Relaxed structures: Pnma ThS2(100) on C2/m Ga2O3(100)

2 cells of ThS2(100) on 4 of Ga2O3(100), with [001] along [021]; the film is strained by +0.0% and −4.5% in the plane and +2.2% along its normal. The learned potential PET-MAD placed the film on the substrate, for up to three pairs of terminations. DFT then relaxed up to 6 Å on each side of the interface, with the rest of the substrate held and the rest of the film rigid, and the same atoms of each slab alone.

The interface (64 Ga, 96 O, 56 S and 28 Th atoms), relaxed in r2SCAN+rVV10:
244
Lattice="6.0793 5.807 0 -6.0793 5.807 0 0 0 64" pbc="T T F"
O -4.56 4.522 7.113
O -1.52 4.522 7.113
O 1.52 4.522 7.113
O 4.559 4.522 7.113
O -4.562 7.026 7.095
O -1.522 7.026 7.095
O 1.518 7.026 7.095
O 4.557 7.026 7.095
Ga -3.042 5.777 7.372
Ga -0.002 5.777 7.372
Ga 3.038 5.777 7.372
Ga -0.002 11.584 7.372
Ga -1.52 2.866 7.973
Ga 1.519 2.866 7.973
Ga -1.52 8.673 7.973
Ga 1.519 8.673 7.973
O 0 2.854 9.034
O -3.04 8.661 9.034
O 0 8.661 9.034
O 3.039 8.661 9.034
O -3.04 5.8 9.263
O 0 5.8 9.263
O 3.04 5.8 9.263
O 0 11.607 9.263
Ga -4.559 5.769 10.277
Ga -1.52 5.769 10.277
Ga 1.52 5.769 10.277
Ga 4.559 5.769 10.277
Ga -3.042 2.958 10.983
Ga -0.002 2.958 10.983
Ga 3.038 2.958 10.983
Ga -0.002 8.765 10.983
O -1.522 4.153 11.118
O 1.518 4.153 11.118
O -1.522 9.96 11.118
O 1.518 9.96 11.118
O -1.521 1.573 11.188
O 1.519 1.573 11.188
O -1.521 7.38 11.188
O 1.519 7.38 11.188
O 0 2.749 13.007
O -3.04 8.556 13.007
O 0 8.556 13.007
O 3.04 8.556 13.007
O 0 0.141 13.095
O -3.04 5.948 13.095
O 0 5.948 13.095
O 3.04 5.948 13.095
Ga -4.559 7.16 13.175
Ga -1.52 7.16 13.175
Ga 1.52 7.16 13.175
Ga 4.559 7.16 13.175
Ga -3.04 4.341 13.982
Ga 0 4.341 13.982
Ga 3.04 4.341 13.982
Ga 0 10.148 13.982
O -1.52 4.299 15.021
O 1.52 4.299 15.021
O -1.52 10.106 15.021
O 1.52 10.106 15.021
O -1.52 1.485 15.105
O 1.52 1.485 15.105
O -1.52 7.292 15.105
O 1.52 7.292 15.105
Ga 0 1.442 16.144
Ga -3.04 7.249 16.144
Ga 0 7.249 16.144
Ga 3.04 7.249 16.144
Ga -4.559 4.431 16.951
Ga -1.52 4.431 16.951
Ga 1.52 4.431 16.951
Ga 4.559 4.431 16.951
O -3.04 5.643 17.031
O 0 5.643 17.031
O 3.04 5.643 17.031
O 0 11.45 17.031
O -3.04 3.035 17.119
O 0 3.035 17.119
O 3.04 3.035 17.119
O 0 8.842 17.119
O -1.52 4.206 18.948
O 1.52 4.206 18.948
O -1.52 10.013 18.948
O 1.52 10.013 18.948
O -1.52 1.599 19.036
O 1.52 1.599 19.036
O -1.52 7.405 19.036
O 1.52 7.405 19.036
Ga 0 2.811 19.116
Ga -3.04 8.618 19.116
Ga 0 8.618 19.116
Ga 3.04 8.618 19.116
Ga -4.559 5.799 19.924
Ga -1.52 5.799 19.924
Ga 1.52 5.799 19.924
Ga 4.559 5.799 19.924
O -3.04 2.943 21.046
O 0 2.943 21.046
O 3.04 2.943 21.046
O -3.04 5.756 20.962
O 0 5.756 20.962
O 3.04 5.756 20.962
O 0 8.749 21.046
O 0 11.563 20.962
Ga -1.52 2.9 22.085
Ga 1.52 2.9 22.085
Ga -1.52 8.707 22.085
Ga 1.52 8.707 22.085
Ga 0 0.081 22.893
Ga -3.04 5.888 22.893
Ga 0 5.888 22.893
Ga 3.04 5.888 22.893
O -4.559 7.1 22.973
O -1.52 7.1 22.973
O 1.52 7.1 22.973
O 4.559 7.1 22.973
O -4.559 4.492 23.061
O -1.52 4.492 23.061
O 1.52 4.492 23.061
O 4.559 4.492 23.061
O 0.003 3.091 24.933
O 3.043 3.086 24.942
O -3.035 5.662 24.876
O 0.004 5.674 24.889
O 3.032 5.668 24.884
O 0 11.462 24.874
O -3.045 3.075 24.95
O 0.001 8.877 24.971
Ga -1.521 4.278 25.065
Ga 1.521 4.287 25.071
Ga -1.519 10.082 25.067
Ga 1.521 10.078 25.065
Ga 0.002 1.471 25.758
Ga -3.021 7.277 25.781
Ga 0.009 7.27 25.842
Ga 3.014 7.274 25.812
O -1.514 1.452 26.777
O -1.528 7.231 26.835
O -4.556 7.256 26.772
O 1.522 7.237 26.873
O -4.55 4.381 27.005
O -1.517 4.38 27.006
O 1.519 4.378 27.021
O 4.554 4.382 27.007
Ga 0.002 10.17 28.047
Ga -3.035 4.373 28.062
Ga -0.004 4.369 28.068
Ga 3.044 4.371 28.075
Ga 1.524 1.467 28.648
Ga -1.509 1.469 28.651
Ga -1.53 7.265 28.738
Ga 1.523 7.264 28.805
O 0.026 0.231 28.868
O 3.072 6.019 28.934
O -3.057 8.519 28.921
O -0.007 8.526 28.915
O -0.003 2.725 28.957
O -3.063 6 28.976
O -0.04 5.98 28.993
O 3.08 8.546 28.95
S 5.002 4.809 31.273
S 1.506 7.237 31.42
S 1.606 4.089 31.719
S -1.697 7.295 31.739
Th -0.524 5.183 32.894
Th 3.566 6.274 32.914
Th 0.478 9.234 32.912
S -2.594 3.362 33.285
Th -3.737 7.942 33.314
S 0.355 0.396 33.68
S 0.971 6.743 34.646
S -2.036 9.661 34.655
S 0.449 3.393 35.157
S -2.453 6.189 35.151
S 4.099 6.866 35.742
S 1.118 9.734 35.745
Th -2.327 3.642 36.547
Th 0.653 0.704 36.651
Th 2.209 5.087 36.756
Th -0.798 7.975 36.758
S -0.425 5.374 37.526
S -3.465 8.277 37.526
S 2.022 7.704 38.292
S -1.017 10.608 38.292
S -0.55 2.38 38.778
S -3.59 5.284 38.778
S 1.888 4.714 39.545
S -1.151 7.618 39.545
Th -0.755 5.027 40.375
Th 3.806 6.48 40.41
Th -3.794 7.93 40.375
Th 0.766 9.383 40.41
S 0.369 0.36 41.243
S -2.67 3.264 41.243
S 4.007 3.832 42.008
S 0.968 6.736 42.008
S 0.501 3.349 42.494
S -2.538 6.253 42.494
S 4.138 6.821 43.259
S 1.098 9.725 43.259
Th 0.703 0.697 44.092
Th -2.337 3.601 44.092
Th 2.218 5.058 44.128
Th -0.822 7.962 44.128
S -0.425 5.374 44.958
S -3.465 8.277 44.958
S 2.022 7.704 45.724
S -1.017 10.608 45.724
S -0.55 2.38 46.21
S -3.59 5.284 46.21
S 1.888 4.714 46.977
S -1.151 7.618 46.977
Th -0.755 5.027 47.807
Th 3.806 6.48 47.842
Th -3.794 7.93 47.807
Th 0.766 9.383 47.842
S 0.369 0.36 48.675
S -2.67 3.264 48.675
S 4.007 3.832 49.44
S 0.968 6.736 49.44
S 0.501 3.349 49.926
S -2.538 6.253 49.926
S 4.138 6.821 50.691
S 1.098 9.725 50.691
Th 0.728 0.735 51.434
Th -2.312 3.638 51.434
Th 2.214 5.064 51.598
Th -0.825 7.968 51.598
S -0.421 5.394 52.479
S -3.461 8.297 52.479
S 2.013 7.668 52.996
S -1.026 10.572 52.996
S -0.518 2.407 53.545
S -3.558 5.31 53.545
S 1.913 4.774 54.743
S -1.126 7.678 54.743
Th 3.932 6.551 55.012
Th 0.893 9.454 55.012
Th 1.991 1.917 55.336
Th -1.048 4.821 55.336
S 2.887 8.488 56.494
S -0.152 11.392 56.494
S 0.193 3.101 56.96
S -2.847 6.005 56.96

The strained slab of Pnma ThS2(100) alone (56 S and 28 Th atoms), relaxed in r2SCAN+rVV10:
84
Lattice="6.0793 5.807 0 -6.0793 5.807 0 0 0 40.32" pbc="T T F"
S 4.982 4.771 7.205
S 1.942 7.675 7.205
S 1.494 4.264 7.842
S -1.546 7.168 7.842
Th 3.544 6.29 8.857
Th 0.505 9.194 8.857
Th -0.66 5.064 9.242
Th -3.7 7.967 9.242
S 0.392 0.404 9.621
S -2.648 3.308 9.621
S 0.988 6.748 10.66
S -2.052 9.651 10.66
S 0.506 3.326 11.238
S -2.533 6.23 11.238
S 4.124 6.837 11.775
S 1.084 9.74 11.775
Th 0.672 0.702 12.663
Th -2.368 3.605 12.663
Th 2.233 5.085 12.798
Th -0.806 7.988 12.798
S -0.418 5.377 13.574
S -3.458 8.281 13.574
S 2.029 7.707 14.341
S -1.01 10.611 14.341
S -0.544 2.384 14.826
S -3.583 5.287 14.826
S 1.895 4.718 15.593
S -1.145 7.621 15.593
Th -0.748 5.03 16.423
Th -3.788 7.934 16.423
Th 3.813 6.483 16.459
Th 0.773 9.386 16.459
S 0.376 0.363 17.291
S -2.664 3.267 17.291
S 4.014 3.836 18.056
S 0.974 6.739 18.056
S 0.508 3.352 18.542
S -2.532 6.256 18.542
S 4.144 6.824 19.308
S 1.105 9.728 19.308
Th 0.71 0.7 20.14
Th -2.33 3.604 20.14
Th 2.224 5.061 20.177
Th -0.815 7.965 20.177
S -0.418 5.377 21.006
S -3.458 8.281 21.006
S 2.029 7.707 21.773
S -1.01 10.611 21.773
S -0.544 2.384 22.258
S -3.583 5.287 22.258
S 1.895 4.718 23.025
S -1.145 7.621 23.025
Th -0.748 5.03 23.855
Th 3.813 6.483 23.89
Th -3.788 7.934 23.855
Th 0.773 9.386 23.89
S 0.376 0.363 24.723
S -2.664 3.267 24.723
S 4.014 3.836 25.488
S 0.974 6.739 25.488
S 0.508 3.352 25.974
S -2.532 6.256 25.974
S 4.144 6.824 26.74
S 1.105 9.728 26.74
Th 0.735 0.738 27.483
Th -2.305 3.641 27.483
Th 2.221 5.068 27.646
Th -0.819 7.971 27.646
S -0.414 5.397 28.527
S -3.454 8.3 28.527
S 2.02 7.672 29.045
S -1.02 10.575 29.045
S -0.511 2.41 29.593
S -3.551 5.314 29.593
S 1.92 4.778 30.792
S -1.12 7.681 30.792
Th 3.939 6.554 31.06
Th 0.899 9.458 31.06
Th 1.998 1.921 31.384
Th -1.042 4.824 31.384
S 2.894 8.491 32.542
S -0.146 11.395 32.542
S 0.199 3.105 33.008
S -2.84 6.008 33.008
